Relaxed structures from a DFT study of these cases, among others:
- the reaction ZrH3* + F* + H2(g) → ZrH4* + HF(g) at a top Zr atom (originally bonded to 6 F) on β-ZrF4(100)
- the reaction ZrH4* → Zr vacancy + ZrH4(g) at a top Zr atom (originally bonded to 6 F) on β-ZrF4(100)
- the reaction Zr* + 4 F* → Zr vacancy + ZrF4(g) at a top Zr atom (originally bonded to 6 F) on β-ZrF4(100)
- the reaction Zr* + 4 F* + 4 H2(g) → Zr vacancy + ZrH4(g) + 4 HF(g) at a top Zr atom (originally bonded to 6 F) on β-ZrF4(100)
- the etch reaction ZrF4(s) + 4 H2(g) → ZrH4(g) + 4 HF(g) of bulk ZrF4 (C2/c)
- the reaction ZrH3* + F* + SiH4(g) → ZrH4* + SiH3F(g) at a top Zr atom (originally bonded to 6 F) on β-ZrF4(100)
- the reaction Zr* + 4 F* + 4 SiH4(g) → Zr vacancy + ZrH4(g) + 4 SiH3F(g) at a top Zr atom (originally bonded to 6 F) on β-ZrF4(100)
- a top Zr atom (originally bonded to 6 F) carrying 3 H (the surface has 3 F fewer) on β-ZrF4(100)

They can include metastable forms and reference structures, such as a clean host or a free molecule. Learned potentials proposed many of the starting structures, and made any amorphous part.

A slab (124 F, 4 H and 32 Zr atoms), relaxed in r2SCAN+rVV10 with the first 54 atoms held:
160
Lattice="12.5928 0 0 3.1541 12.1914 0 0 0 32.5" pbc="T T F"
F 8.293 0.229 6.013
F 3.203 1.425 6
F 3.574 6.325 6.014
F 11.076 7.521 6
F 10.513 4.226 6.604
F 6.764 6.041 6.618
F 5.794 10.322 6.604
F 14.638 12.137 6.618
F 1.495 4.386 6.896
F 9.369 10.482 6.896
F 5.878 0.895 7.079
F 13.751 6.991 7.079
F 4.005 3.724 7.285
F 11.879 9.819 7.285
Zr 4.113 1.719 7.613
Zr 2.83 5.574 7.57
Zr 11.987 7.815 7.613
Zr 10.704 11.67 7.57
F 10.845 2.102 8.087
F 6.126 8.197 8.088
F 8.74 5.354 8.188
F 4.021 11.45 8.188
F 11.486 5.972 8.32
F 6.767 12.068 8.32
F 4.787 5.819 8.4
F 12.66 11.915 8.4
Zr 11.532 0.152 8.48
Zr 10.416 4.125 8.471
Zr 6.812 6.248 8.48
Zr 5.697 10.221 8.471
F 7.436 0.999 9.049
F 2.662 2.151 9
F 2.717 7.094 9.049
F 10.536 8.247 9.001
F 0.376 1.393 9.327
F 5.309 2.244 9.284
F 8.855 3.015 9.265
F 12.305 3.808 9.312
F 6.688 4.335 9.289
F 8.249 7.488 9.327
F 13.182 8.34 9.285
F 4.135 9.111 9.265
F 7.586 9.904 9.312
F 14.561 10.431 9.289
F 2.225 4.56 9.396
F 10.1 10.656 9.396
F 10.72 0.757 10.428
Zr 7.088 2.545 10.386
Zr 1.327 2.974 10.4
F 10.132 5.055 10.414
F 6.001 6.853 10.428
Zr 2.369 8.641 10.386
Zr 9.201 9.069 10.4
F 5.413 11.15 10.414
F 6.163 0.928 11.391
F 3.13 3.311 11.428
F 1.805 1.197 11.496
F 8.625 1.64 11.512
F 12.231 2.462 11.453
F 8.019 4.06 11.479
F 14.099 7.067 11.453
F 9.732 7.289 11.453
F 3.931 7.742 11.493
F 10.949 9.477 11.51
F 13.484 9.61 11.525
F 3.312 10.154 11.462
F 8.672 10.731 11.548
F 5.631 3.438 11.582
F 13.384 4.615 11.578
F 7.583 8.538 11.578
F 10.265 3.497 12.345
Zr 9.395 5.399 12.342
F 12.203 0.092 12.394
Zr 10.622 1.48 12.357
F 7.514 6.194 12.38
Zr 5.892 7.547 12.375
F 5.59 9.57 12.369
Zr 4.662 11.48 12.358
F 5.127 5.665 12.76
F 11.387 5.668 12.805
F 6.665 11.776 12.821
F 12.957 11.807 12.809
F 2.733 5.235 12.981
Zr 4.24 3.806 13.147
F 12.486 7.889 13.101
Zr 8.693 12.087 13.135
F 4.58 1.775 13.223
Zr 13.405 5.993 13.188
Zr 12.197 9.908 13.171
F 10.566 11.281 13.237
F 6.956 1.403 13.725
F 11.922 2.095 13.862
F 2.543 2.856 13.903
F 9.384 6.744 13.998
F 4.569 7.85 13.973
F 10.54 8.916 14.032
F 14.157 9.675 13.995
F 8.343 10.114 14.019
F 3.95 10.379 14.003
F 1.452 0.57 14.058
F 9.41 1.859 14.063
F 6.166 3.692 14.101
F 8.687 4.313 14.084
F 2.166 7.272 14.102
F 7.086 7.929 14.122
F 13.214 4.241 14.19
Zr 7.764 2.706 15.036
F 5.147 0.155 15.115
F 4.029 4.593 15.084
F 12.611 6.449 15.134
Zr 8.869 8.435 15.14
Zr 3.132 8.812 15.136
F 12.134 10.536 15.14
Zr 0.955 2.255 15.215
H 12.17 0.906 15.732
F 8.101 0.759 15.905
F 2.889 1.462 15.927
F 11.956 3.355 16.124
F 4.91 9.225 16.124
F 6.14 2.22 16.246
F 9.788 10.04 16.237
F 7.345 4.339 16.341
F 8.214 6.781 16.312
F 3.514 7.039 16.255
F 10.519 7.637 16.302
F 13.991 8.417 16.304
F 2.743 10.455 16.34
F 1.854 3.767 16.432
F 7.476 9.134 16.509
F 9.269 2.836 16.57
Zr 4.552 1.104 17.043
Zr 3.301 5.099 17.045
Zr 11.283 11.255 17.039
F 6.755 11.463 17.047
H 0.888 1.53 17.103
Zr 12.421 7.341 17.065
F 13.32 11.822 17.102
F 5.357 5.674 17.156
F 11.489 5.46 17.343
F 14.061 6.049 17.337
F 4.17 3.205 17.351
Zr 12.208 0.022 17.474
F 11.989 9.352 17.479
F 9.412 12.178 17.515
Zr 10.759 3.62 17.729
H 11.306 1.758 17.804
Zr 7.238 5.73 17.836
Zr 5.983 9.678 17.942
F 4.502 11.275 18.109
F 9.12 4.884 18.203
F 6.858 7.613 18.415
F 4.507 8.727 18.689
F 4.184 1.1 18.884
F 3.425 5.221 18.913
F 12.355 7.273 18.948
F 11.452 11.529 18.893
H 11.627 0.291 19.196
F 6.786 4.853 19.438
F 11.266 3.579 19.53
F 6.993 10.163 19.456

A slab (124 F, 4 H and 32 Zr atoms), relaxed in r2SCAN+rVV10 with the first 54 atoms held:
160
Lattice="12.5928 0 0 3.1541 12.1914 0 0 0 32.5" pbc="T T F"
F 8.293 0.229 6.013
F 3.203 1.425 6
F 3.574 6.325 6.014
F 11.076 7.521 6
F 10.513 4.226 6.604
F 6.764 6.041 6.618
F 5.794 10.322 6.604
F 14.638 12.137 6.618
F 1.495 4.386 6.896
F 9.369 10.482 6.896
F 5.878 0.895 7.079
F 13.751 6.991 7.079
F 4.005 3.724 7.285
F 11.879 9.819 7.285
Zr 4.113 1.719 7.613
Zr 2.83 5.574 7.57
Zr 11.987 7.815 7.613
Zr 10.704 11.67 7.57
F 10.845 2.102 8.087
F 6.126 8.197 8.088
F 8.74 5.354 8.188
F 4.021 11.45 8.188
F 11.486 5.972 8.32
F 6.767 12.068 8.32
F 4.787 5.819 8.4
F 12.66 11.915 8.4
Zr 11.532 0.152 8.48
Zr 10.416 4.125 8.471
Zr 6.812 6.248 8.48
Zr 5.697 10.221 8.471
F 7.436 0.999 9.049
F 2.662 2.151 9
F 2.717 7.094 9.049
F 10.536 8.247 9.001
F 0.376 1.393 9.327
F 5.309 2.244 9.284
F 8.855 3.015 9.265
F 12.305 3.808 9.312
F 6.688 4.335 9.289
F 8.249 7.488 9.327
F 13.182 8.34 9.285
F 4.135 9.111 9.265
F 7.586 9.904 9.312
F 14.561 10.431 9.289
F 2.225 4.56 9.396
F 10.1 10.656 9.396
F 10.72 0.757 10.428
Zr 7.088 2.545 10.386
Zr 1.327 2.974 10.4
F 10.132 5.055 10.414
F 6.001 6.853 10.428
Zr 2.369 8.641 10.386
Zr 9.201 9.069 10.4
F 5.413 11.15 10.414
F 6.168 0.969 11.449
F 12.215 2.453 11.427
F 3.164 3.329 11.39
F 8.018 4.065 11.441
F 14.137 7.029 11.427
F 1.795 1.191 11.479
F 8.621 1.637 11.505
F 9.725 7.295 11.461
F 3.931 7.764 11.517
F 10.951 9.465 11.514
F 13.522 9.605 11.548
F 3.303 10.191 11.459
F 8.68 10.761 11.51
F 5.638 3.458 11.598
F 7.558 8.558 11.558
F 13.406 4.564 11.657
F 10.24 3.483 12.332
Zr 9.387 5.391 12.328
F 7.51 6.199 12.334
Zr 10.62 1.481 12.353
Zr 5.876 7.549 12.383
F 5.573 9.578 12.397
Zr 4.666 11.469 12.36
F 12.21 0.128 12.5
F 12.963 11.781 12.744
F 11.393 5.638 12.801
F 5.134 5.68 12.841
F 6.689 11.761 12.77
F 2.749 5.269 13.019
F 12.489 7.893 12.963
Zr 4.241 3.798 13.14
Zr 8.692 12.071 13.148
Zr 13.408 6.021 13.196
Zr 12.194 9.913 13.18
F 10.564 11.257 13.173
F 4.569 1.775 13.282
F 2.415 2.893 13.714
F 11.948 2.284 13.841
F 6.95 1.303 13.889
F 8.417 10.058 13.916
F 1.573 0.555 14.011
F 9.39 1.759 14.023
F 8.604 4.301 13.999
F 9.376 6.719 13.986
F 6.17 3.664 14.13
F 2.143 7.332 14.127
F 4.557 7.922 14.054
F 7.078 7.923 14.051
F 10.633 8.871 14.118
F 14.082 9.697 14.123
F 3.928 10.375 14.059
F 13.228 4.391 14.424
F 12.5 6.649 15.031
F 5.07 0.039 15.141
Zr 1.015 2.228 15.131
Zr 7.811 2.709 15.087
F 3.962 4.432 15.113
Zr 8.86 8.4 15.096
F 12.046 10.708 15.124
Zr 3.098 8.847 15.247
H 12.276 0.735 15.314
F 3.075 1.625 15.718
F 9.593 3.131 16.1
F 8.218 0.918 16.21
F 6.095 2.22 16.227
F 3.508 6.938 16.242
F 7.956 6.857 16.232
F 7.379 9.262 16.242
F 9.723 9.993 16.225
F 10.346 7.524 16.348
F 14.025 8.391 16.44
F 2.78 10.666 16.384
F 1.817 3.616 16.538
F 7.441 4.249 16.49
F 4.759 9.137 16.466
F 12.045 2.625 16.643
H 1.111 0.981 16.657
Zr 4.525 1.135 17.02
F 11.484 5.229 16.996
Zr 12.306 7.208 17.024
Zr 11.867 0.447 17.111
Zr 3.254 5.035 17.056
Zr 11.18 11.197 17.073
F 6.418 11.574 17.075
F 5.343 5.49 17.195
F 13.986 5.97 17.226
F 13.196 11.626 17.299
F 11.892 9.232 17.357
F 4.141 3.166 17.487
F 9.329 12.145 17.464
Zr 7.246 5.753 17.857
Zr 6.223 9.733 17.937
Zr 10.492 3.634 17.964
F 9.242 5.476 18.145
H 10.717 1.637 18.21
F 6.565 7.665 18.28
H 0.498 0.257 18.447
F 8.78 3.083 18.664
F 4.159 0.997 18.862
F 3.337 5.313 18.91
F 12.086 7.016 18.884
F 11.214 11.217 18.948
F 7.782 10.008 18.97
F 4.787 9.884 19.152
F 11.607 3.779 19.472
F 6.889 5.242 19.623

A slab (124 F, 4 H and 32 Zr atoms), relaxed in r2SCAN+rVV10 with the first 54 atoms held:
160
Lattice="12.5928 0 0 3.1541 12.1914 0 0 0 32.5" pbc="T T F"
F 8.293 0.229 6.013
F 3.203 1.425 6
F 3.574 6.325 6.014
F 11.076 7.521 6
F 10.513 4.226 6.604
F 6.764 6.041 6.618
F 5.794 10.322 6.604
F 14.638 12.137 6.618
F 1.495 4.386 6.896
F 9.369 10.482 6.896
F 5.878 0.895 7.079
F 13.751 6.991 7.079
F 4.005 3.724 7.285
F 11.879 9.819 7.285
Zr 4.113 1.719 7.613
Zr 2.83 5.574 7.57
Zr 11.987 7.815 7.613
Zr 10.704 11.67 7.57
F 10.845 2.102 8.087
F 6.126 8.197 8.088
F 8.74 5.354 8.188
F 4.021 11.45 8.188
F 11.486 5.972 8.32
F 6.767 12.068 8.32
F 4.787 5.819 8.4
F 12.66 11.915 8.4
Zr 11.532 0.152 8.48
Zr 10.416 4.125 8.471
Zr 6.812 6.248 8.48
Zr 5.697 10.221 8.471
F 7.436 0.999 9.049
F 2.662 2.151 9
F 2.717 7.094 9.049
F 10.536 8.247 9.001
F 0.376 1.393 9.327
F 5.309 2.244 9.284
F 8.855 3.015 9.265
F 12.305 3.808 9.312
F 6.688 4.335 9.289
F 8.249 7.488 9.327
F 13.182 8.34 9.285
F 4.135 9.111 9.265
F 7.586 9.904 9.312
F 14.561 10.431 9.289
F 2.225 4.56 9.396
F 10.1 10.656 9.396
F 10.72 0.757 10.428
Zr 7.088 2.545 10.386
Zr 1.327 2.974 10.4
F 10.132 5.055 10.414
F 6.001 6.853 10.428
Zr 2.369 8.641 10.386
Zr 9.201 9.069 10.4
F 5.413 11.15 10.414
F 6.196 0.947 11.437
F 14.094 7.064 11.439
F 1.807 1.174 11.46
F 8.63 1.653 11.496
F 12.258 2.464 11.493
F 3.079 3.29 11.512
F 8.017 4.071 11.45
F 13.373 4.64 11.538
F 9.723 7.3 11.45
F 3.93 7.735 11.515
F 10.964 9.458 11.494
F 13.482 9.608 11.51
F 3.31 10.134 11.503
F 8.693 10.744 11.541
F 5.613 3.451 11.584
F 7.564 8.558 11.563
Zr 9.386 5.403 12.325
F 12.217 0.08 12.404
Zr 10.632 1.483 12.36
F 10.277 3.506 12.356
F 7.508 6.21 12.351
Zr 5.887 7.549 12.374
F 5.575 9.572 12.395
Zr 4.672 11.485 12.369
F 5.121 5.682 12.801
F 11.378 5.687 12.788
F 6.69 11.762 12.787
F 12.968 11.801 12.759
F 2.722 5.199 13.027
F 12.501 7.897 13.124
Zr 12.201 9.92 13.139
F 4.597 1.764 13.209
Zr 4.252 3.801 13.198
Zr 13.393 5.959 13.174
F 10.578 11.276 13.18
Zr 8.698 12.092 13.158
F 6.937 1.305 13.902
F 11.881 2.012 13.929
F 1.548 0.612 13.992
F 9.347 1.835 13.978
F 8.598 4.366 13.993
F 9.379 6.771 13.981
F 2.18 7.318 13.98
F 10.574 8.938 14.036
F 14.167 9.722 13.975
F 8.377 10.133 13.982
F 6.174 3.665 14.101
F 13.224 4.159 14.114
F 4.603 7.893 14.051
F 7.102 7.959 14.081
F 4.012 10.381 14.128
F 2.677 2.83 14.157
Zr 7.822 2.753 15.059
F 4.089 4.655 15.111
F 12.658 6.368 15.109
Zr 8.892 8.461 15.098
Zr 3.056 8.787 15.102
F 12.144 10.66 15.098
F 5.009 0.131 15.171
Zr 0.93 2.203 15.301
H 12.442 0.631 15.63
F 8.317 0.944 16.115
F 9.474 3.248 16.137
F 2.8 1.237 16.231
F 6.166 2.226 16.223
F 11.995 3.263 16.169
F 3.391 6.965 16.18
F 13.92 8.338 16.218
F 9.788 10.054 16.226
F 8.102 6.924 16.296
F 10.473 7.617 16.257
F 7.383 9.314 16.323
F 7.303 4.338 16.43
F 15.219 10.396 16.365
F 1.872 3.715 16.489
F 4.707 8.968 16.513
Zr 11.35 11.277 17.021
Zr 4.646 1.181 17.097
Zr 3.271 5.089 17.052
Zr 12.354 7.248 17.061
H 13.319 11.769 17.11
H 0.674 1.528 17.227
F 5.32 5.713 17.197
F 4.201 3.221 17.305
F 11.409 5.439 17.282
F 14.021 6.02 17.394
F 11.988 9.325 17.369
F 6.383 0.046 17.487
H 11.011 1.574 17.475
Zr 15.219 12.163 17.496
F 7.125 11.415 17.613
Zr 7.244 5.801 17.833
Zr 6.024 9.772 17.817
F 4.573 11.212 17.767
Zr 10.694 3.518 17.854
F 9.13 5.185 18.178
F 6.679 7.779 18.259
F 9.265 2.688 18.813
F 3.432 5.241 18.919
F 12.274 7.298 18.943
F 11.584 11.42 18.876
F 4.527 1.311 18.968
F 12.06 3.452 19.157
F 15.07 12.116 19.377
F 6.784 5.257 19.568
F 5.91 9.77 19.686

A molecule (4 H and 1 Zr atoms), relaxed in r2SCAN+rVV10:
5
pbc="F F F"
Zr 0 0 0
H -0.735 -1.325 -1.056
H 1.251 -0.743 1.135
H -1.331 0.806 0.993
H 0.816 1.262 -1.072
